Relaxed structures from a DFT study of a free-standing (101) film of 12 cation layers cut from polar orthorhombic (Pca21) HfO2; polar axis c, 1×2 cell, with 1 × (O²⁻ added on the positive face and O²⁻ taken off on the negative face) per 73 Å² cell

They can include metastable forms, forms that only their symmetry keeps from distorting, and reference structures, such as a clean host or a free molecule. Many lattices were held, and may come from another functional. Learned potentials proposed many of the starting structures, and made any amorphous part.

A film (48 Hf and 96 O atoms), relaxed in r2SCAN+rVV10:
144
Lattice="5.0147 0 0 0 14.5163 0 0 0 35.8" pbc="T T F"
O 1.69 12.963 6.99
O 4.319 0.682 7.578
O 1.913 2.07 7.807
O 4.337 3.513 7.943
O 2.076 9.395 7.9
Hf 1.107 0.137 7.983
Hf 1.197 11.387 8.041
O 2.119 5.663 8.149
O 4.4 10.686 8.118
O 4.637 6.581 8.319
Hf 1.303 7.567 8.339
Hf 1.173 3.88 8.374
Hf 3.658 1.918 9.035
O 0.402 13.071 9.144
O 2.611 0.013 9.626
Hf 3.591 9.557 9.605
Hf 3.632 5.575 9.748
O 2.262 11.266 9.777
O 0.398 1.33 9.883
O 2.609 3.681 9.858
O 2.632 7.524 9.859
O 0.36 8.599 9.896
Hf 3.718 12.845 10.121
O 0.2 4.309 10.221
O 4.582 11.099 10.813
Hf 1.367 0.347 11.418
O 2.798 1.877 11.526
O 4.625 6.566 11.514
O 2.347 5.578 11.564
Hf 1.32 7.602 11.56
O 2.72 9.349 11.562
Hf 1.487 3.607 11.673
O 2.28 12.843 11.727
O 4.59 13.834 11.697
Hf 1.326 10.955 11.795
O 0.415 2.02 12.479
O 0.416 9.24 12.584
Hf 3.71 5.695 13.221
O 0.414 4.63 13.322
O 2.242 0.144 13.398
O 2.779 3.693 13.382
O 2.318 7.419 13.364
Hf 3.639 12.959 13.377
Hf 3.672 1.772 13.472
Hf 3.661 9.082 13.543
O 2.701 10.961 13.517
O 0.359 11.892 13.457
O 4.659 7.325 14.236
O 4.599 0.096 14.335
Hf 1.346 3.802 15.034
O 2.729 5.531 15.128
Hf 1.322 11.065 15.14
O 2.295 1.836 15.239
O 4.638 2.757 15.202
O 4.624 9.986 15.236
O 2.694 12.803 15.229
Hf 1.35 7.162 15.324
O 2.292 9.06 15.285
Hf 1.334 14.466 15.35
O 0.378 5.436 16.051
O 0.358 12.722 16.108
Hf 3.664 1.942 16.883
Hf 3.666 9.175 16.916
O 0.375 0.876 17.041
O 2.284 3.666 16.958
O 0.361 8.079 17.005
O 2.29 10.918 17.009
Hf 3.668 5.287 17.113
O 2.713 7.174 17.072
O 2.713 14.47 17.089
Hf 3.66 12.572 17.173
O 4.627 3.575 17.898
O 4.635 10.827 17.9
Hf 1.341 0.064 18.729
Hf 1.335 7.286 18.695
O 2.715 1.796 18.796
O 4.642 6.204 18.812
O 2.704 9.034 18.792
O 4.638 13.49 18.847
Hf 1.34 3.423 18.949
O 2.297 5.299 18.878
O 2.288 12.582 18.91
Hf 1.337 10.686 18.966
O 0.369 1.699 19.721
O 0.364 8.936 19.677
Hf 3.676 5.403 20.505
Hf 3.665 12.693 20.542
O 2.3 7.149 20.581
O 2.295 14.439 20.624
O 2.711 3.427 20.715
O 0.379 4.341 20.652
Hf 3.661 8.796 20.735
O 2.713 10.691 20.708
O 0.359 11.593 20.65
Hf 3.668 1.554 20.782
O 4.641 7.061 21.484
O 4.641 14.327 21.517
Hf 1.339 10.804 22.347
Hf 1.348 3.541 22.366
O 2.722 5.287 22.402
O 4.648 9.684 22.425
O 2.697 12.545 22.427
O 4.63 2.482 22.481
Hf 1.356 6.911 22.518
O 2.279 8.806 22.478
O 2.288 1.559 22.558
Hf 1.33 14.183 22.601
O 0.379 5.205 23.313
O 0.348 12.431 23.333
Hf 3.666 8.951 24.088
Hf 3.653 1.696 24.19
O 0.381 7.813 24.242
O 2.328 10.636 24.209
O 0.309 0.548 24.255
O 2.303 3.461 24.266
O 2.754 6.964 24.291
Hf 3.683 5.037 24.372
Hf 3.645 12.265 24.407
O 2.703 14.17 24.363
O 4.684 10.491 25.091
O 4.663 3.333 25.17
Hf 1.322 7.052 25.837
O 2.625 1.555 26.033
O 4.678 5.922 26.038
Hf 1.297 14.282 25.955
O 2.759 8.806 26.086
O 2.226 12.278 26.138
O 4.624 13.106 26.131
O 2.293 5.17 26.201
Hf 1.303 3.229 26.401
Hf 1.279 10.461 26.383
O 0.269 1.418 26.911
O 0.511 8.49 27.023
Hf 3.742 5.134 27.708
O 2.228 14.208 27.737
Hf 3.748 8.979 27.821
O 4.898 10.865 27.802
Hf 3.606 12.52 27.804
Hf 3.586 1.203 27.891
O 0.42 4.221 27.926
O 2.91 3.172 28.025
O 2.497 10.548 28.132
O 3.399 7.043 28.38
O 4.381 14.037 28.81

A film (48 Hf and 96 O atoms), relaxed in r2SCAN+rVV10:
144
Lattice="5.0147 0 0 0 14.5163 0 0 0 35.8" pbc="T T F"
O 1.672 13.223 7
O 1.952 5.905 7.133
O 4.292 1.055 7.691
O 1.905 2.32 7.809
O 2.16 9.474 7.869
Hf 1.062 0.399 8.042
O 4.455 10.827 8.013
Hf 1.222 11.591 7.985
Hf 1.232 4.252 8.052
Hf 1.479 7.57 8.184
O 4.318 3.936 8.369
O 0.371 13.219 9.105
O 0.515 6.057 9.185
Hf 3.597 2.142 9.263
Hf 3.645 9.655 9.475
O 2.604 0.148 9.637
O 2.85 7.444 9.57
O 0.358 8.586 9.678
O 2.282 11.38 9.703
O 2.211 3.963 9.767
O 0.363 1.417 9.955
Hf 3.786 5.465 10.016
Hf 3.705 12.949 10.097
O 4.601 11.167 10.718
O 4.572 4.033 11.058
Hf 1.359 0.395 11.443
O 2.78 1.995 11.446
Hf 1.324 7.592 11.389
O 2.688 9.323 11.386
O 2.283 5.64 11.594
O 4.569 6.691 11.643
Hf 1.333 10.963 11.722
O 2.276 12.876 11.704
O 4.584 13.887 11.69
Hf 1.397 3.67 11.754
O 0.39 9.227 12.439
O 0.474 1.995 12.596
Hf 3.691 5.696 13.262
O 2.264 7.451 13.295
O 2.28 0.182 13.369
O 2.747 3.698 13.426
O 2.7 10.934 13.431
O 0.36 11.88 13.392
Hf 3.65 12.963 13.352
Hf 3.68 1.808 13.481
O 0.452 4.731 13.461
Hf 3.662 9.053 13.466
O 4.602 0.094 14.329
O 4.596 7.36 14.299
Hf 1.349 3.811 15.092
O 2.738 5.55 15.145
Hf 1.324 11.053 15.088
O 4.632 2.763 15.208
O 2.284 9.07 15.238
O 4.62 9.986 15.168
O 2.687 12.796 15.179
O 2.304 1.83 15.255
Hf 1.339 7.18 15.294
Hf 1.338 14.469 15.334
O 0.404 5.468 16.111
O 0.354 12.71 16.061
Hf 3.671 1.936 16.891
Hf 3.666 9.178 16.867
O 0.38 0.864 17.027
O 2.304 3.669 16.978
O 0.376 8.114 16.993
O 2.293 10.922 16.969
Hf 3.676 5.308 17.125
O 2.719 7.195 17.052
Hf 3.666 12.565 17.145
O 2.715 14.456 17.075
O 4.641 3.577 17.895
O 4.642 10.824 17.864
Hf 1.346 0.055 18.719
Hf 1.343 7.301 18.675
O 2.719 1.789 18.792
O 4.641 6.229 18.817
O 2.716 9.045 18.766
O 4.646 13.478 18.824
O 2.301 5.31 18.876
Hf 1.341 10.685 18.939
O 2.295 12.575 18.891
Hf 1.348 3.426 18.953
O 0.372 1.695 19.708
O 0.377 8.945 19.671
Hf 3.68 5.414 20.503
Hf 3.67 12.688 20.525
O 0.383 4.346 20.647
O 2.303 7.16 20.569
O 0.364 11.592 20.631
O 2.301 14.434 20.612
O 2.717 3.428 20.709
Hf 3.667 8.803 20.717
O 2.718 10.693 20.691
Hf 3.674 1.551 20.776
O 4.642 7.07 21.483
O 4.65 14.324 21.5
Hf 1.345 10.806 22.331
Hf 1.353 3.544 22.361
O 2.725 5.292 22.394
O 4.652 9.69 22.414
O 2.703 12.545 22.414
O 2.294 1.558 22.55
O 4.638 2.48 22.472
Hf 1.36 6.919 22.508
O 2.284 8.812 22.467
Hf 1.335 14.182 22.591
O 0.383 5.208 23.305
O 0.353 12.432 23.321
Hf 3.67 8.955 24.076
O 0.313 0.547 24.246
Hf 3.659 1.697 24.182
O 0.387 7.818 24.234
O 2.331 10.639 24.198
O 2.31 3.464 24.257
O 2.759 6.968 24.282
Hf 3.689 5.041 24.364
Hf 3.65 12.266 24.396
O 2.707 14.17 24.353
O 4.688 10.494 25.083
O 4.669 3.335 25.161
Hf 1.327 7.056 25.828
Hf 1.301 14.283 25.947
O 2.63 1.556 26.024
O 4.682 5.925 26.031
O 2.764 8.809 26.076
O 2.23 12.28 26.128
O 4.628 13.108 26.122
O 2.297 5.172 26.193
Hf 1.308 3.232 26.395
Hf 1.284 10.463 26.373
O 0.273 1.42 26.903
O 0.516 8.493 27.015
Hf 3.746 5.138 27.7
O 2.231 14.209 27.729
Hf 3.753 8.982 27.812
O 4.903 10.867 27.792
Hf 3.61 12.521 27.794
Hf 3.59 1.205 27.883
O 0.423 4.223 27.919
O 2.913 3.174 28.017
O 2.502 10.551 28.123
O 3.403 7.046 28.372
O 4.385 14.039 28.8

A film (48 Hf and 96 O atoms), relaxed in r2SCAN+rVV10:
144
Lattice="5.0147 0 0 0 14.5163 0 0 0 35.7" pbc="T T F"
O 1.588 6.177 6.977
O 4.175 1.344 7.622
O 4.99 9.524 7.748
O 1.799 2.517 7.793
O 2.663 12.475 7.821
O 2.437 9.488 7.901
Hf 1.135 4.525 7.997
Hf 0.884 0.699 8.119
Hf 1.262 7.849 8.107
O 4.218 4.181 8.251
Hf 1.185 11.227 8.271
O 0.238 13.216 8.468
Hf 3.496 2.377 9.258
O 0.575 6.168 9.265
O 2.874 7.436 9.483
Hf 3.732 9.426 9.472
O 2.5 0.253 9.551
Hf 3.547 12.931 9.584
O 2.178 4.089 9.705
O 0.256 1.428 9.878
O 0.548 8.611 9.942
O 2.436 11.073 9.852
Hf 3.794 5.559 9.988
O 4.91 11.185 10.043
O 4.578 3.93 10.823
O 2.728 2.061 11.348
Hf 1.333 0.349 11.369
Hf 1.398 7.508 11.402
O 4.617 13.795 11.39
O 2.825 9.189 11.465
O 2.273 12.872 11.468
O 2.341 5.605 11.608
Hf 1.379 10.876 11.647
Hf 1.363 3.68 11.673
O 4.6 6.645 11.668
O 0.449 1.983 12.488
O 0.435 9.254 12.461
Hf 3.665 12.987 13.096
O 2.308 0.183 13.225
O 0.358 11.873 13.222
Hf 3.686 5.682 13.278
O 2.264 7.403 13.329
O 2.732 10.962 13.293
Hf 3.677 1.821 13.386
O 2.734 3.691 13.382
O 0.423 4.67 13.376
Hf 3.679 9.037 13.441
O 4.645 0.065 14.127
O 4.599 7.36 14.29
Hf 1.343 3.785 15.029
Hf 1.34 11.08 14.962
O 2.706 12.811 15.02
O 4.634 2.725 15.126
O 2.721 5.521 15.129
O 4.622 10.037 15.12
O 2.307 1.802 15.166
O 2.286 9.099 15.167
Hf 1.341 14.447 15.212
Hf 1.347 7.183 15.271
O 0.384 5.451 16.03
O 0.366 12.71 15.951
Hf 3.667 1.913 16.812
Hf 3.668 9.204 16.799
O 0.368 0.829 16.917
O 2.295 3.641 16.911
O 0.378 8.135 16.942
O 2.284 10.946 16.868
O 2.722 7.201 16.995
Hf 3.666 12.569 17.024
O 2.709 14.442 16.975
Hf 3.669 5.293 17.071
O 4.64 3.56 17.812
O 4.627 10.843 17.799
Hf 1.34 0.041 18.624
Hf 1.34 7.311 18.615
O 2.714 1.771 18.711
O 4.645 6.224 18.746
O 2.711 9.062 18.69
O 4.638 13.474 18.729
O 2.299 5.303 18.807
O 2.292 12.579 18.796
Hf 1.344 3.413 18.879
Hf 1.336 10.699 18.853
O 0.362 1.682 19.614
O 0.376 8.955 19.602
Hf 3.678 5.412 20.432
Hf 3.665 12.688 20.433
O 2.305 7.163 20.494
O 2.292 14.428 20.527
O 2.711 3.42 20.631
O 0.375 4.336 20.568
Hf 3.665 8.812 20.643
O 2.715 10.7 20.609
O 0.365 11.601 20.552
Hf 3.668 1.541 20.694
O 4.641 7.072 21.405
O 4.644 14.32 21.417
Hf 1.348 3.539 22.283
O 2.718 5.29 22.315
O 4.646 9.696 22.337
Hf 1.342 10.809 22.25
O 2.703 12.545 22.332
O 4.634 2.473 22.39
Hf 1.357 6.92 22.433
O 2.279 8.815 22.388
O 2.29 1.553 22.469
Hf 1.331 14.178 22.507
O 0.376 5.207 23.224
O 0.351 12.431 23.244
Hf 3.665 8.957 23.999
Hf 3.654 1.693 24.101
O 2.327 10.64 24.119
O 0.308 0.544 24.165
O 2.305 3.462 24.177
O 2.755 6.968 24.203
O 0.382 7.819 24.156
Hf 3.683 5.04 24.286
Hf 3.646 12.266 24.315
O 2.702 14.169 24.273
O 4.682 10.494 25.005
O 4.664 3.334 25.078
Hf 1.321 7.056 25.751
O 2.625 1.555 25.944
Hf 1.297 14.282 25.866
O 4.676 5.926 25.951
O 2.758 8.81 25.998
O 2.227 12.279 26.05
O 4.624 13.107 26.043
O 2.291 5.172 26.112
Hf 1.302 3.229 26.313
Hf 1.278 10.464 26.295
O 0.268 1.419 26.821
O 0.511 8.492 26.938
Hf 3.739 5.137 27.62
O 2.226 14.209 27.649
Hf 3.747 8.982 27.734
O 4.898 10.867 27.715
Hf 3.605 12.522 27.716
Hf 3.585 1.204 27.803
O 0.416 4.222 27.834
O 2.907 3.173 27.938
O 2.496 10.551 28.045
O 3.396 7.045 28.292
O 4.379 14.04 28.723

A film (48 Hf and 96 O atoms), relaxed in r2SCAN+rVV10:
144
Lattice="5.0147 0 0 0 14.5163 0 0 0 35.7" pbc="T T F"
O 0.492 9.211 6.988
O 1.633 12.773 7.123
O 4.749 3.021 7.74
O 2.359 1.615 7.77
Hf 1.238 10.921 7.799
Hf 1.243 0.027 7.938
O 2.385 5.875 7.892
O 2.718 9.41 7.999
Hf 1.364 7.798 8.07
Hf 0.996 4.389 8.344
O 5.007 6.213 8.386
O 4.476 11.417 8.572
O 4.391 14.457 8.662
Hf 3.767 2.048 9.18
O 2.535 3.818 9.564
Hf 3.535 5.752 9.716
O 0.423 8.7 9.717
Hf 3.673 9.678 9.726
O 2.084 11.245 9.708
O 2.033 14.114 9.657
O 2.645 7.605 9.784
Hf 3.659 12.845 9.894
O 0.595 1.804 10.143
O 0.02 4.333 10.147
O 4.467 11.274 11.014
O 2.932 1.887 11.333
O 2.273 5.552 11.447
O 4.566 6.659 11.436
Hf 1.313 7.625 11.442
Hf 1.325 0.359 11.464
Hf 1.406 3.509 11.475
O 2.696 9.348 11.529
O 4.584 13.885 11.467
Hf 1.325 11 11.738
O 2.314 12.825 11.663
O 0.38 9.241 12.452
O 0.539 2.033 12.626
Hf 3.672 5.672 13.109
O 2.746 3.671 13.214
O 0.369 4.607 13.163
Hf 3.682 12.92 13.224
O 2.324 0.148 13.299
O 2.282 7.403 13.256
Hf 3.696 1.793 13.404
O 0.431 11.96 13.429
Hf 3.655 9.052 13.469
O 2.713 10.937 13.451
O 4.656 0.07 14.185
O 4.632 7.302 14.156
Hf 1.331 3.777 14.874
O 2.706 5.5 15.001
O 2.3 1.82 15.134
O 4.603 2.775 15.118
O 4.644 9.968 15.145
Hf 1.347 11.049 15.071
O 2.751 12.791 15.11
Hf 1.333 7.14 15.23
O 2.299 9.03 15.202
Hf 1.361 14.432 15.24
O 0.358 5.404 15.92
O 0.413 12.718 16.059
Hf 3.66 1.932 16.787
O 2.264 3.657 16.84
Hf 3.673 9.146 16.831
O 0.379 0.862 16.91
O 0.363 8.051 16.921
O 2.317 10.893 16.918
Hf 3.66 5.266 17.005
O 2.705 7.143 16.973
O 2.729 14.451 16.983
Hf 3.68 12.55 17.067
O 4.61 3.561 17.803
O 4.654 10.804 17.805
Hf 1.34 0.038 18.595
Hf 1.338 7.267 18.624
O 2.705 1.783 18.68
O 4.64 6.182 18.716
O 2.712 9.006 18.708
O 4.642 13.473 18.744
Hf 1.333 3.418 18.834
O 2.292 5.291 18.787
O 2.301 12.548 18.799
Hf 1.349 10.655 18.881
O 0.371 1.673 19.585
O 0.361 8.92 19.606
Hf 3.667 5.402 20.42
Hf 3.678 12.654 20.426
O 0.365 4.318 20.543
O 2.295 7.145 20.52
O 2.3 14.403 20.483
Hf 3.663 1.533 20.63
O 2.713 3.418 20.599
O 2.714 10.658 20.625
O 0.377 11.578 20.562
Hf 3.671 8.776 20.691
O 4.648 7.038 21.404
O 4.636 14.311 21.402
Hf 1.343 3.529 22.239
O 4.645 2.416 22.326
O 2.705 5.263 22.323
Hf 1.349 10.778 22.278
O 2.717 12.529 22.308
O 2.278 1.536 22.379
O 4.637 9.709 22.382
Hf 1.356 14.159 22.423
Hf 1.333 6.896 22.499
O 2.292 8.789 22.461
O 0.353 5.152 23.235
O 0.377 12.444 23.216
Hf 3.665 1.678 23.988
O 0.383 0.54 24.148
O 2.327 3.36 24.111
Hf 3.656 8.93 24.095
O 0.309 7.78 24.155
O 2.307 10.699 24.169
O 2.755 14.205 24.194
Hf 3.647 4.986 24.305
O 2.703 6.889 24.264
Hf 3.684 12.278 24.278
O 4.683 3.214 24.995
O 4.666 10.571 25.07
Hf 1.322 14.294 25.742
Hf 1.297 7.002 25.857
O 2.625 8.793 25.935
O 4.677 13.163 25.943
O 2.76 1.53 25.988
O 2.227 5.001 26.04
O 4.624 5.827 26.033
O 2.292 12.409 26.104
Hf 1.28 3.185 26.283
Hf 1.303 10.467 26.306
O 0.268 8.656 26.811
O 0.513 1.214 26.93
O 2.227 6.931 27.64
Hf 3.74 12.375 27.612
Hf 3.748 1.704 27.723
O 4.899 3.588 27.703
Hf 3.606 5.242 27.705
Hf 3.586 8.441 27.794
O 0.417 11.459 27.827
O 2.907 10.411 27.93
O 2.498 3.273 28.033
O 3.397 14.283 28.283
O 4.381 6.761 28.712

A film (48 Hf and 96 O atoms), relaxed in r2SCAN+rVV10:
144
Lattice="5.0147 0 0 0 14.5163 0 0 0 35.8" pbc="T T F"
O 1.672 13.215 7.001
O 1.942 5.899 7.13
O 4.294 1.047 7.694
O 1.908 2.314 7.808
O 2.161 9.467 7.873
Hf 1.065 0.392 8.042
O 4.453 10.826 8.022
Hf 1.223 11.583 7.988
Hf 1.234 4.245 8.056
Hf 1.48 7.562 8.188
O 4.32 3.933 8.376
O 0.375 13.213 9.108
O 0.525 6.049 9.2
Hf 3.599 2.134 9.265
Hf 3.646 9.645 9.481
O 2.607 0.141 9.638
O 2.857 7.436 9.568
O 0.361 8.58 9.682
O 2.28 11.369 9.707
O 2.215 3.954 9.77
O 0.367 1.412 9.955
Hf 3.791 5.458 10.022
Hf 3.707 12.938 10.095
O 4.599 11.158 10.725
O 4.574 4.025 11.064
Hf 1.36 0.386 11.441
O 2.783 1.987 11.447
Hf 1.326 7.582 11.393
O 2.689 9.311 11.388
O 2.286 5.632 11.597
O 4.569 6.685 11.649
Hf 1.335 10.952 11.724
O 2.278 12.866 11.704
O 4.586 13.879 11.687
Hf 1.4 3.663 11.756
O 0.392 9.217 12.444
O 0.477 1.985 12.594
Hf 3.692 5.69 13.268
O 2.265 7.443 13.299
Hf 3.653 12.951 13.347
O 2.283 0.172 13.367
O 2.749 3.693 13.428
O 2.702 10.921 13.43
O 0.363 11.87 13.393
Hf 3.682 1.8 13.476
O 0.455 4.725 13.462
Hf 3.664 9.042 13.472
O 4.603 0.084 14.323
O 4.599 7.353 14.306
Hf 1.351 3.808 15.092
Hf 1.326 11.038 15.089
O 4.635 2.756 15.199
O 2.738 5.547 15.15
O 2.288 9.059 15.242
O 4.621 9.976 15.176
O 2.691 12.78 15.174
O 2.305 1.825 15.251
Hf 1.339 7.175 15.306
Hf 1.342 14.456 15.322
O 0.401 5.461 16.113
O 0.36 12.7 16.06
Hf 3.677 1.932 16.876
Hf 3.665 9.165 16.88
O 0.38 0.852 17.007
O 2.308 3.67 16.977
O 0.379 8.108 17.011
O 2.293 10.903 16.968
Hf 3.679 5.31 17.134
O 2.717 7.19 17.063
Hf 3.667 12.545 17.134
O 2.721 14.443 17.061
O 4.645 3.569 17.882
O 4.642 10.815 17.873
Hf 1.346 0.039 18.687
Hf 1.346 7.3 18.705
O 2.719 1.782 18.771
O 4.64 6.225 18.829
O 2.719 9.035 18.785
O 4.65 13.464 18.809
Hf 1.349 3.428 18.94
O 2.298 5.317 18.887
Hf 1.343 10.666 18.948
O 2.301 12.552 18.877
O 0.382 1.681 19.676
O 0.369 8.942 19.699
Hf 3.671 5.426 20.522
Hf 3.682 12.659 20.503
O 0.37 4.334 20.633
O 2.297 7.169 20.608
O 0.38 11.587 20.64
O 2.311 14.407 20.569
Hf 3.671 1.54 20.718
O 2.723 3.43 20.691
O 2.715 10.674 20.705
Hf 3.673 8.797 20.771
O 4.646 7.06 21.504
O 4.648 14.316 21.475
Hf 1.347 3.541 22.33
O 4.654 2.424 22.413
O 2.705 5.279 22.413
Hf 1.353 10.791 22.357
O 2.725 12.54 22.39
O 2.286 1.545 22.464
O 2.293 8.807 22.547
O 4.637 9.729 22.468
Hf 1.362 14.168 22.507
Hf 1.335 6.915 22.586
O 0.354 5.165 23.321
O 0.383 12.457 23.299
Hf 3.671 1.689 24.075
O 0.388 0.551 24.231
O 2.333 3.372 24.196
O 0.314 7.797 24.243
Hf 3.659 8.945 24.178
O 2.309 10.713 24.253
O 2.76 14.217 24.279
Hf 3.651 5 24.393
O 2.707 6.904 24.35
Hf 3.689 12.289 24.361
O 4.689 3.227 25.081
O 4.669 10.585 25.156
Hf 1.327 14.306 25.825
Hf 1.301 7.016 25.942
O 2.63 8.806 26.02
O 4.682 13.176 26.026
O 2.764 1.543 26.074
O 2.231 5.013 26.127
O 4.629 5.841 26.12
O 2.297 12.422 26.188
Hf 1.284 3.197 26.371
Hf 1.307 10.48 26.388
O 0.273 8.669 26.897
O 0.516 1.226 27.013
O 2.232 6.943 27.725
Hf 3.745 12.387 27.695
Hf 3.752 1.715 27.809
O 4.903 3.6 27.791
Hf 3.611 5.255 27.792
Hf 3.59 8.455 27.879
O 0.422 11.472 27.91
O 2.912 10.424 28.013
O 2.502 3.284 28.122
O 3.402 14.295 28.368
O 4.385 6.774 28.799

A film (48 Hf and 96 O atoms), relaxed in r2SCAN+rVV10:
144
Lattice="5.0147 0 0 0 14.5163 0 0 0 35.7" pbc="T T F"
O 1.593 6.173 6.983
O 4.18 1.342 7.623
O 1.803 2.514 7.798
O 4.995 9.517 7.753
O 2.667 12.469 7.823
O 2.443 9.483 7.905
Hf 1.139 4.522 8.002
Hf 0.887 0.696 8.121
Hf 1.267 7.845 8.113
O 4.222 4.178 8.255
Hf 1.19 11.221 8.275
O 0.242 13.212 8.471
Hf 3.501 2.375 9.26
O 0.58 6.165 9.271
O 2.88 7.432 9.487
Hf 3.737 9.42 9.478
O 2.505 0.249 9.553
Hf 3.552 12.927 9.586
O 2.183 4.086 9.71
O 0.26 1.423 9.88
O 0.554 8.609 9.95
O 2.441 11.067 9.855
Hf 3.799 5.556 9.994
O 4.915 11.181 10.046
O 4.584 3.927 10.828
Hf 1.338 0.344 11.368
O 2.734 2.057 11.351
Hf 1.403 7.505 11.409
O 4.622 13.79 11.39
O 2.832 9.183 11.469
O 2.278 12.866 11.469
O 2.347 5.603 11.613
Hf 1.384 10.87 11.649
Hf 1.369 3.678 11.677
O 4.604 6.643 11.674
O 0.456 1.979 12.489
O 0.441 9.25 12.469
Hf 3.672 12.98 13.095
O 2.314 0.177 13.224
O 0.364 11.867 13.224
Hf 3.691 5.681 13.285
O 2.27 7.399 13.336
O 2.738 10.954 13.294
Hf 3.682 1.818 13.382
O 2.741 3.69 13.385
O 0.429 4.669 13.378
Hf 3.684 9.031 13.448
O 4.65 0.06 14.124
O 4.605 7.357 14.299
Hf 1.349 3.787 15.03
Hf 1.346 11.069 14.963
O 2.714 12.8 15.017
O 4.64 2.724 15.118
O 2.726 5.522 15.136
O 4.626 10.032 15.13
O 2.311 1.801 15.162
O 2.293 9.092 15.172
Hf 1.349 14.439 15.201
Hf 1.352 7.182 15.283
O 0.387 5.448 16.034
O 0.378 12.703 15.951
Hf 3.677 1.913 16.797
Hf 3.671 9.194 16.813
O 0.375 0.823 16.898
O 2.303 3.646 16.912
O 2.289 10.93 16.867
O 2.725 7.2 17.007
O 0.386 8.134 16.961
Hf 3.672 12.553 17.013
O 2.721 14.433 16.961
Hf 3.676 5.299 17.08
O 4.646 3.556 17.802
O 4.632 10.837 17.81
Hf 1.346 0.028 18.591
Hf 1.349 7.312 18.645
O 2.719 1.768 18.69
O 2.719 9.053 18.709
O 4.647 13.465 18.713
O 2.3 5.313 18.817
O 4.648 6.224 18.758
O 2.303 12.559 18.781
Hf 1.35 3.418 18.866
Hf 1.343 10.682 18.862
O 0.379 1.671 19.583
O 0.375 8.955 19.632
Hf 3.676 5.426 20.45
Hf 3.682 12.662 20.409
O 2.304 7.175 20.534
O 2.307 14.404 20.484
Hf 3.671 1.533 20.635
O 2.723 3.425 20.612
O 0.368 4.327 20.555
O 2.718 10.684 20.622
O 0.387 11.6 20.56
Hf 3.676 8.808 20.696
O 4.65 7.065 21.426
O 4.648 14.315 21.391
O 4.657 2.42 22.329
Hf 1.348 3.539 22.251
O 2.705 5.28 22.334
Hf 1.356 10.798 22.275
O 2.73 12.543 22.308
O 2.288 1.543 22.383
O 4.637 9.739 22.39
Hf 1.364 14.167 22.423
Hf 1.338 6.919 22.51
O 2.296 8.813 22.468
O 0.355 5.167 23.239
O 0.388 12.46 23.223
Hf 3.673 1.688 23.993
O 0.389 0.552 24.149
O 2.335 3.373 24.116
Hf 3.661 8.95 24.1
O 0.316 7.801 24.163
O 2.311 10.717 24.174
O 2.762 14.218 24.197
Hf 3.653 5.001 24.313
O 2.709 6.906 24.27
Hf 3.691 12.293 24.279
O 4.692 3.228 24.997
O 4.67 10.588 25.078
Hf 1.328 14.307 25.743
Hf 1.303 7.019 25.863
O 2.631 8.809 25.941
O 4.683 13.178 25.946
O 2.767 1.543 25.992
O 2.232 5.015 26.045
O 4.63 5.843 26.038
O 2.298 12.424 26.108
Hf 1.287 3.198 26.288
Hf 1.309 10.483 26.309
O 0.274 8.671 26.818
O 0.519 1.227 26.932
O 2.233 6.945 27.645
Hf 3.747 12.389 27.616
Hf 3.755 1.716 27.728
O 4.905 3.603 27.705
Hf 3.612 5.257 27.71
Hf 3.592 8.457 27.799
O 0.425 11.476 27.831
O 2.915 10.426 27.935
O 2.504 3.286 28.039
O 3.405 14.297 28.289
O 4.387 6.775 28.717
